Relaxed structures: amorphous SiO2/HfO2 with an oxide layer of 50% Sc and 50% Tl

Each slab has the added oxide between SiO2 below and HfO2 above. Learned potentials melted, quenched and relaxed it. DFT then relaxed only its middle, for up to 12 steps.

A slab (Hf24O104Sc4Si24Tl4), relaxed in r2SCAN:
160
Lattice="10.5 0 0 0 10.5 0 0 0 29" pbc="T T F"
O 1.71 0.561 5.264
O 2.025 3.406 5.392
O 9.518 6.581 5.644
O 8.828 3.955 5.703
O 2.77 6.049 5.654
O 10.242 9.147 5.738
O 4.935 7.755 5.767
O 2.35 8.626 5.772
Si 1.447 2 5.985
O 10.325 1.927 6.108
Si 1.227 9.735 6.107
O 7.623 1.511 6.213
Si 3.375 7.465 6.223
O 7.717 8.217 6.319
Si 2.111 4.739 6.368
Si 9.323 7.994 6.426
Si 8.882 2.516 6.48
Si 9.522 5.212 6.487
Si 6.15 8.318 6.739
O 5.924 9.937 6.831
O 0.576 4.932 6.866
Si 6.875 0.625 7.379
O 2.175 1.933 7.442
O 3.033 4.495 7.663
O 1.116 10.161 7.697
O 3.365 7.484 7.848
O 8.635 5.38 7.854
O 9.944 7.774 7.933
O 8.842 2.826 8.078
O 5.944 7.46 8.119
O 8.086 10.448 8.224
O 5.98 1.523 8.371
Si 1.67 0.915 8.595
Si 8.258 4.146 8.829
Si 4.543 7.228 8.937
O 6.67 3.954 9.053
Si 3.41 4.423 9.208
O 2.808 0.25 9.536
Si 5.822 2.666 9.506
O 4.286 3.107 9.509
Si 10.191 7.922 9.539
O 0.805 1.841 9.627
O 4.247 5.768 9.603
Si 8.315 10.226 9.827
O 1.15 7.573 9.984
O 9.694 9.445 9.95
O 2.101 4.172 10.148
O 9.015 4.23 10.231
O 4.573 8.281 10.155
O 9.066 7.029 10.373
O 6.965 9.478 10.457
O 8.492 1.083 10.706
Si 1.468 2.802 10.771
O 6.257 2.303 11.024
Si 5.482 9.256 11.046
Si 3.074 0.41 11.117
O 4.674 0.141 11.28
O 2.604 1.917 11.551
O 0.364 3.268 11.849
Si 9.439 4.048 11.759
Tl 2.109 6.7 11.843
Si 7.557 1.772 11.854
Si 8.989 6.968 11.987
O 2.279 9.848 12.05
O 7.391 6.813 12.396
O 8.353 3.073 12.487
O 9.606 5.497 12.453
O 5.446 8.599 12.562
O 9.652 8.221 12.716
O 7.23 0.744 13.037
Si 6.497 7.665 13.403
Si 2.404 9.814 13.702
O 3.643 0.308 14.049
Sc 9.293 9.777 14.048
O 7.383 8.845 14.146
Sc 5.698 10.462 14.199
O 2.676 8.306 14.302
O 0.924 10.109 14.398
O 5.932 6.886 14.709
Tl 0.172 2.355 15.059
Tl 3.731 2.543 15.28
O 9.575 8.399 15.478
O 5.786 1.305 15.568
Tl 7.222 3.81 15.637
O 9.172 0.63 15.657
Sc 4.015 7.67 15.861
Hf 1.076 8.269 15.922
O 5.436 9.206 15.893
O 8.689 5.981 15.951
O 2.135 6.5 15.971
Hf 7.693 7.737 15.975
O 2.777 9.179 16.745
Hf 5.841 0.173 17.29
O 7.671 9.433 17.261
O 0.414 9.601 17.511
O 0.617 1.607 17.612
O 0.421 7.108 17.648
Hf 9.204 0.363 17.665
O 3.982 1.167 17.724
O 3.988 6.783 17.664
O 7.41 1.404 17.789
O 7.447 6.975 17.834
Hf 2.172 5.777 17.914
Hf 9.168 5.756 17.904
Hf 2.164 0.161 18.017
O 8.292 4.038 18.078
O 0.359 4.63 18.329
O 2.707 3.888 18.45
O 5.634 3.786 18.729
O 5.537 9.334 18.839
Hf 4.128 2.663 19.223
Hf 7.289 2.791 19.245
Hf 0.62 2.857 19.185
Sc 4.08 7.956 19.325
Hf 0.339 8.331 19.308
Hf 7.276 8.309 19.282
O 9.143 9.472 19.349
O 2.185 9.352 19.446
O 9.334 1.841 19.581
O 2.206 1.607 19.712
O 2.166 6.757 19.681
O 9.269 6.844 19.715
O 5.74 1.478 19.81
O 5.784 7.001 19.863
O 0.479 2.797 21.378
O 3.985 2.793 21.384
O 7.486 2.8 21.389
O 0.484 8.043 21.374
O 3.994 8.041 21.379
O 7.501 8.048 21.383
O 0.487 0.269 21.568
O 3.992 0.266 21.571
O 7.49 0.27 21.578
O 0.489 5.514 21.575
O 3.99 5.514 21.58
O 7.489 5.52 21.586
Hf 2.238 1.381 21.857
Hf 5.741 1.384 21.869
Hf 9.238 1.388 21.863
Hf 2.24 6.627 21.861
Hf 5.741 6.632 21.868
Hf 9.243 6.636 21.865
Hf 0.486 4.044 22.967
Hf 3.986 4.043 22.971
Hf 7.487 4.05 22.976
Hf 0.49 9.296 22.958
Hf 3.992 9.295 22.962
Hf 7.495 9.298 22.968
O 2.231 2.747 23.332
O 5.733 2.75 23.345
O 9.239 2.755 23.341
O 2.24 8 23.327
O 5.745 8.001 23.338
O 9.25 8.004 23.34
O 2.237 5.191 23.395
O 5.734 5.193 23.4
O 9.24 5.198 23.396
O 2.241 10.441 23.382
O 5.74 10.441 23.392
O 9.243 10.448 23.389

A slab (Hf24O104Sc4Si24Tl4), relaxed in r2SCAN:
160
Lattice="10.5 0 0 0 10.5 0 0 0 29" pbc="T T F"
O 8.546 9.016 5.236
O 9.991 1.163 5.433
O 8.214 6.169 5.466
O 1.482 3.083 5.862
O 9.409 3.753 5.879
Si 7.879 7.685 6
Si 9.007 10.452 5.988
O 6.736 4.058 6.062
O 2.165 5.665 6.145
O 7.59 0.715 6.205
Si 10.462 2.546 6.222
O 6.249 7.796 6.155
Si 8.198 4.75 6.309
O 3.49 7.952 6.449
O 4.088 3.887 6.482
Si 2.477 4.132 6.63
O 5.176 10.099 6.671
Si 4.969 8.501 6.893
Si 2.273 7.023 7.043
Si 5.566 3.624 7.11
O 0.841 7.789 7.092
Si 6.334 0.602 7.223
O 9.816 9.944 7.313
O 5.664 2.043 7.423
O 8.616 7.689 7.437
O 10.492 2.224 7.805
Si 10.016 8.405 7.814
O 8.33 4.993 7.926
O 2.137 4.033 8.215
O 5.89 4.426 8.509
O 4.992 8.235 8.482
O 6.987 0.029 8.588
O 2.608 6.528 8.568
O 2.442 1.718 9.102
Si 0.789 1.859 9.152
Si 7.31 4.896 9.19
Si 2.045 5.196 9.369
O 10.126 8.347 9.42
O 3.068 9.571 9.388
O 0.72 0.365 9.895
O 0.472 5.278 9.917
Si 4.398 8.756 9.877
Si 2.377 0.351 10.02
O 6.87 6.214 10.027
O 8.36 4.081 10.151
Si 6.92 10.481 10.179
O 0.175 2.781 10.323
O 5.489 9.801 10.509
Si 9.941 4.188 10.594
O 2.945 4.747 10.624
O 6.863 1.523 10.691
O 8.225 9.74 10.745
Si 9.498 8.678 10.899
O 3.986 7.717 11.019
O 8.791 7.282 11.418
O 2.977 0.626 11.5
O 5.152 3.466 11.451
Si 7.295 6.707 11.526
Si 6.172 2.307 11.915
Si 3.929 4.487 11.885
O 0.024 9.115 12.016
O 9.746 4.287 12.217
O 6.312 7.719 12.29
O 4.633 5.838 12.362
O 7.338 5.389 12.465
Si 4.668 7.602 12.579
Si 3.99 0.271 12.744
Tl 0.242 0.759 12.781
O 5.35 1.206 12.773
O 7.414 2.859 12.851
O 4.357 9.248 12.903
Si 8.314 4.238 13.02
O 3.161 3.864 13.186
O 3.202 0.729 14.069
O 4.306 7.278 14.222
Tl 0.132 6.56 14.26
O 8.519 4.603 14.553
Tl 5.63 5.165 14.604
Tl 7.521 0.476 14.688
O 0.582 3.638 14.946
Hf 2.438 3.741 15.053
Hf 3.734 0.376 15.934
O 2.58 5.557 15.934
Sc 3.586 7.504 16.014
Sc 9.462 3.885 16.141
O 2.518 2.049 16.175
O 8.241 2.188 16.23
O 2.323 9.189 16.186
O 5.052 9.247 16.272
O 5.432 1.412 16.362
O 10.346 5.72 16.674
Hf 6.786 2.229 17.571
O 4.999 7.029 17.62
Hf 6.32 8.837 17.723
O 5.498 3.876 17.799
O 8.028 4.157 17.809
O 7.651 7.311 17.849
O 7.478 0.069 17.897
Hf 1.363 5.441 17.866
O 3.036 0.343 17.951
O 2.742 3.891 17.976
O 2.321 7.309 17.983
Sc 1.723 2.1 18.054
O 0.172 3.445 18.106
Hf 1.566 9.292 18.084
Sc 6.494 5.563 18.241
O 0.371 0.561 18.469
O 10.192 8.688 18.577
Hf 9.029 0.138 19.237
O 5.159 9.103 19.3
O 5.387 1.915 19.365
Hf 4.155 3.796 19.367
Hf 9.221 3.998 19.385
O 10.396 5.745 19.387
Hf 3.863 7.168 19.405
Hf 9.035 7.272 19.366
Hf 4.185 0.396 19.569
O 8.321 2.048 19.63
O 5.156 5.578 19.737
O 2.77 2.048 19.897
O 2.647 5.562 19.884
O 7.864 5.56 19.914
O 2.61 9.07 19.863
O 7.994 9.011 19.953
O 3.85 0.294 21.526
O 9.102 0.296 21.535
O 3.849 3.798 21.528
O 9.099 3.799 21.535
O 3.851 7.296 21.526
O 9.102 7.295 21.533
O 1.323 0.301 21.726
O 6.575 0.303 21.725
O 1.321 3.8 21.723
O 6.574 3.802 21.726
O 1.324 7.3 21.725
O 6.575 7.302 21.727
Hf 2.437 2.051 22.01
Hf 7.689 2.052 22.017
Hf 2.438 5.55 22.011
Hf 7.689 5.551 22.019
Hf 2.439 9.05 22.011
Hf 7.69 9.052 22.018
Hf 5.102 0.299 23.111
Hf 10.354 0.3 23.118
Hf 5.102 3.8 23.112
Hf 10.354 3.8 23.117
Hf 5.102 7.3 23.113
Hf 10.354 7.3 23.117
O 3.807 2.049 23.481
O 1 2.051 23.539
O 6.248 2.051 23.539
O 9.059 2.052 23.49
O 1.002 5.549 23.537
O 6.249 5.55 23.54
O 3.809 5.552 23.482
O 9.06 5.552 23.493
O 3.809 9.048 23.484
O 9.061 9.048 23.492
O 1.001 9.051 23.538
O 6.249 9.053 23.539

A slab (Hf24O104Sc4Si24Tl4), relaxed in r2SCAN:
160
Lattice="10.5 0 0 0 10.5 0 0 0 29" pbc="T T F"
O 1.194 2.421 5.217
O 9.444 0.815 5.576
O 3.773 2.955 5.642
O 1.853 4.984 5.6
O 1.628 7.661 5.695
Si 2.246 3.444 5.935
O 3.962 6.274 5.921
O 5.391 8.342 5.851
O 7.312 9.922 5.876
O 5.031 0.62 5.991
Si 0.433 1.247 6.039
O 1.341 10.381 5.996
O 9.752 8.802 6.165
Si 2.404 6.354 6.29
O 6.418 5.698 6.422
Si 0.856 8.887 6.433
Si 8.786 10.09 6.428
Si 4.861 2.137 6.549
Si 5.823 9.786 6.465
O 6.269 3.005 6.561
Si 5.295 6.881 6.564
Si 6.443 4.4 7.414
O 0.125 1.775 7.542
O 2.088 3.343 7.534
O 2.34 6.485 7.919
O 1.108 8.76 8.031
O 8.699 10.322 8.044
O 4.353 1.982 8.1
O 5.719 9.681 8.093
O 5.27 7.155 8.166
O 5.158 4.375 8.41
O 7.704 4.504 8.445
Si 0.986 2.712 8.522
Si 1.553 7.498 8.932
Si 5.941 8.342 9.022
Si 4.564 3.098 9.23
O 0.121 3.906 9.169
O 7.545 8.299 9.299
Si 8.324 9.74 9.489
O 0.345 6.622 9.556
O 1.5 1.735 9.677
O 3.24 3.715 9.892
Si 7.758 4.363 10.125
O 2.545 8.042 10.079
O 7.328 0.289 10.238
Si 0.107 5.155 10.188
O 9.66 9.498 10.339
O 5.442 2.308 10.354
O 5.25 8.635 10.441
O 7.95 2.803 10.556
O 9.062 5.16 10.697
Si 6.837 1.669 10.909
O 6.438 4.867 10.966
O 2.746 0.041 11.144
Si 1.721 1.293 11.201
O 1.298 4.888 11.29
Si 2.697 4.036 11.374
Si 2.5 8.959 11.418
Si 10.246 9.737 11.84
O 0.326 0.781 11.852
O 2.345 2.57 12.021
Si 5.218 8.38 12.034
O 1.032 8.748 12.045
O 3.884 4.876 12.069
Si 5.48 5.265 12.267
O 5.635 6.872 12.303
O 6.672 1.416 12.51
O 3.653 8.511 12.46
O 6.172 9.346 12.906
O 9.151 9.358 12.913
Tl 8.335 6.768 13.343
Si 6.489 0.278 13.7
O 5.902 4.752 13.705
Tl 8.018 3.412 14.218
Tl 1.803 6.391 14.584
O 7.775 0.324 14.696
O 5.232 0.48 14.675
O 0.599 0.046 14.772
Tl 1.084 2.26 14.788
Hf 9.479 9.674 14.938
O 9.345 7.692 15.335
O 6.569 7.441 15.357
O 3.598 4.115 15.668
Sc 5.138 8.85 15.737
Sc 5.234 5.535 15.752
O 3.876 7.235 15.803
Sc 4.687 2.279 15.867
O 3.051 1.237 15.953
O 6.436 3.829 16.116
Hf 8.072 7.511 16.903
O 9.1 9.618 17.009
O 9.019 5.625 17.125
O 1.314 5.891 17.244
O 6.028 1.538 17.274
O 6.573 9.205 17.335
O 3.953 9.397 17.307
O 1.133 2.373 17.427
O 8.684 2.351 17.416
Hf 2.426 4.128 17.424
O 6.541 6.027 17.465
O 1.411 9.324 17.518
Hf 2.579 0.528 17.736
Hf 7.794 0.524 17.714
Hf 7.746 4.19 17.682
Sc 2.702 7.578 17.706
O 3.872 5.456 17.908
O 3.752 2.703 17.988
O 9.309 7.627 18.673
Hf 10.465 5.864 18.831
Hf 10.483 9.303 18.917
Hf 10.336 2.347 18.956
Hf 5.255 9.276 18.974
O 9.279 0.53 19.132
Hf 5.248 2.079 19.051
Hf 5.342 6.056 19.078
O 4.034 0.471 19.248
O 9.276 4.138 19.177
O 4.054 7.653 19.179
O 6.343 4.016 19.286
O 1.375 4.162 19.343
O 1.28 0.641 19.42
O 1.264 7.523 19.418
O 6.646 0.494 19.459
O 6.561 7.652 19.515
O 0.159 2.329 21.095
O 5.409 2.328 21.097
O 0.157 5.831 21.094
O 5.407 5.831 21.096
O 0.158 9.331 21.094
O 5.407 9.328 21.094
O 2.687 2.322 21.292
O 7.936 2.324 21.292
O 2.686 5.821 21.291
O 7.936 5.821 21.293
O 2.686 9.322 21.291
O 7.936 9.322 21.291
Hf 1.573 0.572 21.58
Hf 6.823 0.572 21.579
Hf 1.573 4.072 21.579
Hf 6.823 4.074 21.581
Hf 1.574 7.572 21.578
Hf 6.823 7.572 21.58
Hf 4.159 2.321 22.681
Hf 9.41 2.323 22.681
Hf 4.158 5.821 22.68
Hf 9.41 5.822 22.679
Hf 4.159 9.321 22.679
Hf 9.409 9.322 22.68
O 0.205 4.077 23.05
O 0.205 0.577 23.053
O 3.014 0.571 23.105
O 5.455 0.574 23.052
O 8.264 0.572 23.104
O 3.013 4.071 23.106
O 5.454 4.076 23.052
O 8.264 4.072 23.108
O 0.205 7.577 23.05
O 3.014 7.571 23.104
O 5.454 7.577 23.053
O 8.265 7.572 23.105

A slab (Hf24O104Sc4Si24Tl4), relaxed in r2SCAN:
160
Lattice="10.5 0 0 0 10.5 0 0 0 29" pbc="T T F"
O 4.05 3.231 5.267
O 6.595 4.036 5.339
O 1.349 4.02 5.519
O 7.47 6.649 5.53
O 6.12 1.372 5.676
O 3.249 5.728 5.749
O 5.039 7.69 5.685
Si 5.555 2.891 5.851
O 9.084 4.483 5.938
O 6.96 9.418 5.886
Si 2.902 4.169 5.999
Si 7.578 5.099 6.104
Si 6.583 7.89 6.166
O 8.576 0.774 6.358
Si 0.034 3.964 6.503
Si 3.808 7.034 6.513
Si 7.029 0.372 6.612
O 2.605 8.134 6.623
O 0.008 2.388 6.891
O 0.534 10.145 6.855
Si 9.966 0.881 7.168
O 5.448 2.96 7.458
Si 1.488 8.949 7.509
O 2.979 3.756 7.59
O 6.995 5.216 7.639
O 0.316 5.029 7.695
O 6.71 7.757 7.79
O 4.504 6.445 7.888
O 0.514 7.755 8.065
O 6.599 0.377 8.237
Si 4.164 3.02 8.415
Si 6.077 6.374 8.357
O 2.411 9.719 8.595
O 9.461 0.794 8.697
Si 0.559 6.25 8.706
O 3.743 1.508 8.823
O 1.264 1.666 9.335
Si 2.507 0.63 9.391
O 1.934 6.061 9.537
O 9.702 3.287 9.621
O 4.74 3.847 9.722
O 9.745 5.946 9.719
Si 6.572 0.542 9.826
Si 10.208 1.778 9.762
O 6.283 6.499 9.929
O 6.606 2.105 10.046
O 7.454 4.405 10.368
Si 9.068 4.602 10.371
O 5.251 10.352 10.488
Si 6.11 3.511 10.61
O 7.796 0.011 10.763
O 2.502 0.206 10.955
Si 2.507 6.539 10.993
O 4.087 6.83 11.024
O 1.859 8.047 11.146
O 10.009 1.258 11.309
Si 5.662 6.872 11.373
O 6.181 8.344 11.839
O 9.477 4.457 11.928
Si 2.381 9.373 11.875
Si 8.776 0.384 11.987
Si 5.327 9.688 11.983
O 5.656 3.345 12.15
O 2.15 5.496 12.149
O 3.857 9.249 12.518
O 6.114 5.955 12.582
O 9.148 9.461 12.644
Tl 3.627 2.101 12.939
O 5.869 0.264 13.042
O 1.379 9.678 13.091
O 8.396 1.4 13.235
Hf 9.539 3.294 13.442
Sc 5.863 4.52 13.812
Sc 2.122 5.359 14.09
Si 8.922 8.778 14.095
O 8.543 7.234 14.179
O 0.669 3.924 14.267
O 1.7 7.289 14.437
Si 1.303 8.831 14.483
O 8.094 3.83 14.586
O 4.061 5.028 14.642
Hf 6.723 0.817 14.779
O 7.693 9.492 14.915
O 10.268 9.069 14.992
O 5.763 2.606 15.07
Sc 7.044 7.43 15.525
O 2.23 9.68 15.494
O 6.482 5.463 15.704
O 5.049 7.701 15.702
Tl 10.346 1.229 15.802
O 5.172 0.189 15.87
Tl 10.104 6.05 16.243
Hf 7.15 3.628 16.439
Hf 3.871 9.203 16.401
O 7.797 1.497 16.569
Hf 4.523 5.775 16.587
O 2.622 5.218 16.909
Sc 4.533 1.965 16.973
O 2.498 2.547 17.328
O 5.25 3.842 17.299
O 7.9 7.593 17.297
O 8.673 4.083 17.551
O 3.264 7.705 17.57
O 3.44 0.204 17.817
O 10.194 0.583 18.119
O 5.508 6.465 18.439
O 5.956 1.156 18.504
Hf 8.166 0.728 18.618
Hf 1.638 1.316 18.607
Hf 2.052 4.437 18.599
O 0.37 5.437 18.793
Hf 7.195 7.509 19.073
O 0.655 2.958 19.171
Tl 0.237 8.072 19.303
O 5.527 8.879 19.3
Hf 9.401 4.156 19.384
Hf 3.972 7.47 19.396
Hf 4.568 0.185 19.551
O 8.086 9.387 19.601
O 8.364 2.284 19.769
O 2.987 5.721 19.829
O 8.19 5.833 19.84
O 3.093 1.837 19.872
O 3.014 9.239 19.934
O 4.312 0.481 21.538
O 9.561 0.482 21.531
O 4.31 3.978 21.539
O 9.559 3.979 21.533
O 4.308 7.476 21.532
O 9.557 7.477 21.527
O 1.782 0.481 21.732
O 7.029 0.477 21.729
O 1.78 3.979 21.733
O 7.029 3.976 21.731
O 1.776 7.479 21.721
O 7.027 7.478 21.721
Hf 2.896 2.23 22.023
Hf 8.145 2.228 22.016
Hf 2.893 5.73 22.016
Hf 8.143 5.728 22.01
Hf 2.893 9.228 22.014
Hf 8.143 9.227 22.008
Hf 0.307 0.477 23.119
Hf 5.558 0.475 23.123
Hf 0.305 3.978 23.122
Hf 5.557 3.977 23.124
Hf 0.304 7.478 23.113
Hf 5.557 7.475 23.116
O 1.45 2.229 23.546
O 4.259 2.231 23.502
O 6.702 2.225 23.542
O 9.508 2.23 23.493
O 1.449 5.731 23.54
O 4.258 5.731 23.494
O 6.702 5.729 23.538
O 9.506 5.733 23.489
O 1.451 9.225 23.538
O 4.26 9.226 23.488
O 6.703 9.224 23.538
O 9.509 9.229 23.484

A slab (Hf24O104Sc4Si24Tl4), relaxed in r2SCAN:
160
Lattice="10.5 0 0 0 10.5 0 0 0 29" pbc="T T F"
O 5.556 5.339 5.355
O 2.915 6.08 5.382
O 3.831 10.454 5.395
O 4.749 7.971 5.476
O 6.627 9.704 5.498
O 1.243 9.675 5.629
O 7.293 3.114 5.907
Si 4.431 6.442 5.861
O 9.223 9.119 5.897
Si 5.069 9.499 5.934
O 1.045 4.351 6.016
O 0.517 7.113 6.014
Si 2.395 0.167 6.193
O 1.891 1.73 6.247
O 9.864 2.401 6.319
Si 1.555 5.878 6.271
Si 6.113 4.17 6.354
Si 0.204 8.68 6.406
Si 7.862 9.688 6.575
Si 0.844 2.901 6.752
O 4.822 3.277 6.826
Si 8.362 2.306 6.885
O 8.015 0.734 7.064
O 4.457 6.346 7.475
O 5.171 9.845 7.533
O 6.718 4.893 7.692
O 2.683 10.059 7.679
O 7.599 8.615 7.79
O 1.917 5.953 7.853
O 0.293 8.938 8.013
Si 4.509 2.993 8.405
O 8.348 3.036 8.356
O 0.941 3.118 8.366
Si 3.371 5.82 8.537
Si 4.021 10.445 8.515
O 3.85 1.557 8.604
Si 7.117 3.914 8.936
O 3.652 4.265 8.955
O 5.886 2.936 9.271
Si 7.332 8.586 9.396
Si 10.441 8.591 9.563
O 6.446 7.248 9.673
Si 1.375 3.027 9.982
O 3.105 6.543 9.951
O 0.547 7.172 10.047
O 8.858 8.461 9.954
O 3.671 10.101 10.048
O 7.585 4.918 10.145
O 6.596 9.858 10.138
O 0.463 9.84 10.446
O 1.274 4.574 10.457
O 2.792 2.335 10.55
O 0.333 1.991 10.744
Si 1.678 6.156 10.683
Si 6.612 6.084 10.796
Si 3.409 0.884 11.087
O 5.335 5.22 11.272
Si 0.609 0.559 11.501
O 4.926 0.951 11.691
Si 6.25 10.45 11.654
O 2.161 0.446 12.058
O 7.074 6.943 12.116
O 7.587 0.667 12.206
O 1.724 6.44 12.239
O 6.448 3.192 12.664
Si 5.318 4.359 12.688
Tl 9.852 7.707 12.731
O 5.957 9.245 12.671
O 10.125 0.36 12.769
O 4.481 7.202 13.142
O 3.794 4.255 13.178
Si 5.997 7.699 13.174
Si 8.649 0.715 13.445
Sc 3.008 6.062 13.698
O 9.262 5.443 13.818
Hf 7.902 4.012 13.945
O 6.154 5.203 13.862
O 8.81 2.221 14.022
O 8.292 10.19 14.642
O 6.606 7.64 14.684
O 1.464 6.639 14.902
Tl 1.241 2.258 15.144
Tl 5.213 1.977 15.516
Hf 10.297 5.967 15.502
Tl 2.72 8.911 15.571
Sc 5.674 5.805 15.721
O 10.367 4.036 15.93
O 7.577 4.192 15.906
Sc 7.514 8.879 15.94
O 4.138 6.99 16.006
O 4.434 4.236 16.109
O 9.029 7.418 16.235
Hf 8.936 3.555 17.277
O 5.962 8.862 17.48
O 0.317 6.096 17.645
O 7.886 1.918 17.75
O 10.499 2.14 17.819
O 5.851 5.779 17.785
O 8.345 9.422 17.758
O 5.151 2.345 17.971
Sc 4.449 7.484 17.952
O 0.313 9.491 17.96
Hf 4.342 4.182 18.063
Hf 9.73 7.777 18.157
O 2.887 8.6 18.184
Hf 9.364 0.527 18.402
O 2.418 3.693 18.408
O 8.338 4.631 18.774
O 3.375 5.931 18.891
O 2.64 0.779 19.177
Hf 1.472 5.637 19.285
Hf 6.791 9.232 19.304
Hf 6.504 2.006 19.357
Hf 1.395 2.287 19.355
O 8.153 7.468 19.367
Hf 1.771 9.55 19.4
Hf 6.925 5.819 19.473
O 7.983 0.451 19.787
O 5.696 4.027 19.85
O 0.544 7.504 19.815
O 5.512 0.357 19.861
O 0.19 0.565 19.943
O 0.386 4.046 19.943
O 5.598 7.556 19.86
O 1.506 2.256 21.528
O 6.756 2.256 21.526
O 1.508 5.756 21.53
O 6.758 5.758 21.528
O 1.511 9.251 21.533
O 6.758 9.254 21.529
O 4.23 2.264 21.722
O 9.479 2.255 21.72
O 4.229 5.767 21.724
O 9.48 5.759 21.724
O 4.23 9.262 21.724
O 9.482 9.256 21.724
Hf 0.096 0.507 22.011
Hf 5.345 0.512 22.01
Hf 0.095 4.008 22.011
Hf 5.345 4.015 22.01
Hf 0.099 7.508 22.016
Hf 5.347 7.513 22.012
Hf 2.76 2.263 23.112
Hf 8.007 2.256 23.111
Hf 2.759 5.763 23.116
Hf 8.01 5.757 23.113
Hf 2.762 9.26 23.117
Hf 8.011 9.256 23.113
O 1.464 0.512 23.486
O 3.906 0.514 23.535
O 6.712 0.51 23.485
O 9.155 0.506 23.535
O 1.464 4.013 23.486
O 3.906 4.014 23.536
O 6.713 4.011 23.484
O 9.155 4.005 23.534
O 1.468 7.507 23.491
O 3.911 7.515 23.543
O 6.718 7.508 23.486
O 9.16 7.508 23.541

A slab (Hf24O104Sc4Si24Tl4), relaxed in r2SCAN:
160
Lattice="10.5 0 0 0 10.5 0 0 0 29" pbc="T T F"
O 7.792 6.409 5.349
O 9.318 0.576 5.462
O 4.4 3.028 5.539
O 6.5 4.325 5.502
O 5.131 6.697 5.457
O 0.735 9.336 5.486
O 9.634 3.344 5.632
O 1.735 3.892 5.724
O 2.828 7.731 5.746
O 7.236 1.981 5.787
O 10.344 5.91 5.84
Si 6.416 5.857 5.923
Si 8.843 1.992 6.122
Si 5.953 2.95 6.103
O 9.013 8.357 6.102
Si 0.259 4.372 6.243
Si 9.833 9.723 6.198
Si 9.035 6.769 6.304
Si 2.049 9.017 6.343
Si 3.193 3.701 6.452
O 2.794 10.474 6.451
Si 3.943 6.858 6.559
O 3.531 5.275 6.933
O 3.059 2.506 7.574
O 6.294 5.914 7.553
O 9.304 1.963 7.691
O 5.747 2.725 7.692
Si 2.815 0.906 7.804
O 4.352 7.884 7.795
O 1.593 8.544 7.826
O 9.842 10.011 7.798
O 0.318 4.396 7.87
O 8.743 6.346 7.877
Si 10.226 0.905 8.525
O 1.346 0.961 8.495
O 3.918 0.04 8.689
Si 7.461 5.685 8.655
O 7.516 4.09 8.972
Si 4.237 8.966 9.032
Si 6.354 2.942 9.155
Si 0.496 4.976 9.421
O 1.144 6.48 9.365
Si 1.434 8.062 9.357
O 6.834 1.44 9.615
O 5.694 9.251 9.705
O 6.787 6.279 9.986
O 2.957 8.423 9.952
O 9.872 0.896 10.106
O 0.246 8.87 10.134
O 5.473 3.778 10.245
O 9.561 4.955 10.153
O 1.456 4.08 10.437
Si 6.615 10.448 10.355
O 8.051 9.707 10.572
Si 9.66 9.92 10.88
Si 5.996 5.214 10.958
Sc 8.807 3.712 11.463
O 5.857 0.408 11.701
O 4.778 5.921 11.65
O 7.168 4.795 12.018
Si 1.405 4.065 12.11
Tl 2.077 10.265 12.118
O 10.024 9.929 12.414
O 10.356 3.788 12.531
O 2.028 5.416 12.726
O 2.216 2.773 12.773
Si 6.004 1.36 13.012
O 7.296 2.344 12.956
O 4.73 2.409 13.194
Sc 3.738 6.35 13.194
O 3.954 8.27 13.557
Si 3.259 2.332 13.945
Sc 6.656 4.134 13.925
Tl 8.667 8.209 13.958
O 5.879 0.343 14.242
O 4.883 5.261 14.545
O 2.918 0.851 14.556
O 8.094 5.115 14.705
Hf 4.4 9.576 14.914
O 3.281 3.362 15.216
Tl 8.227 0.695 15.474
Tl 1.356 6.113 15.515
O 6.007 3.311 15.697
Si 4.596 4.18 15.755
O 2.746 9.129 16.03
Si 8.883 5.344 16.079
O 9.494 6.845 16.121
O 10.168 4.308 16.223
O 5.684 8.896 16.161
O 10.309 9.576 16.201
Sc 1.392 0.166 16.273
O 4.602 4.591 17.305
O 7.999 4.775 17.398
O 0.615 1.84 17.486
O 7.896 9.842 17.627
O 4.886 1.836 17.657
O 8.023 2.135 17.746
O 4.477 7.158 17.797
O 0.999 7.352 17.827
Hf 9.57 8.507 17.785
Hf 6.234 3.246 17.904
Hf 9.714 3.243 17.907
O 7.815 7.385 17.898
Hf 2.84 8.364 17.933
Hf 6.147 8.65 18.116
O 1.716 10.054 18.182
O 4.26 9.63 18.509
O 9.899 4.801 19.163
O 2.595 4.916 19.151
Hf 4.405 5.805 19.245
Hf 8.039 0.637 19.271
Hf 0.921 0.923 19.34
Hf 4.617 0.881 19.34
O 6.21 4.749 19.318
Hf 7.921 6.007 19.305
O 9.806 10.048 19.257
Hf 1.015 6.054 19.396
O 6.362 10.096 19.591
O 9.657 7.302 19.74
O 2.755 1.723 19.799
O 6.319 2.131 19.767
O 9.732 2.124 19.766
O 6.203 7.259 19.801
O 2.732 7.402 19.817
O 0.989 0.889 21.45
O 4.487 0.89 21.45
O 0.989 6.141 21.442
O 4.49 6.142 21.441
O 7.991 6.142 21.443
O 7.987 0.891 21.451
O 0.989 3.416 21.64
O 4.486 3.416 21.637
O 7.988 3.418 21.639
O 0.989 8.668 21.639
O 4.494 8.669 21.638
O 7.992 8.67 21.636
Hf 2.737 2.299 21.932
Hf 6.237 2.302 21.929
Hf 9.738 2.301 21.93
Hf 2.741 7.553 21.922
Hf 6.242 7.553 21.922
Hf 9.739 7.553 21.925
Hf 0.99 4.889 23.027
Hf 4.488 4.889 23.025
Hf 7.989 4.889 23.027
Hf 0.99 10.136 23.033
Hf 4.492 10.136 23.032
Hf 7.991 10.137 23.033
O 2.737 0.929 23.407
O 6.234 0.934 23.405
O 9.741 0.932 23.405
O 2.738 6.182 23.394
O 6.239 6.184 23.397
O 9.742 6.182 23.399
O 2.74 3.739 23.456
O 6.237 3.744 23.451
O 9.738 3.741 23.454
O 2.742 8.987 23.452
O 6.244 8.99 23.454
O 9.738 8.988 23.457
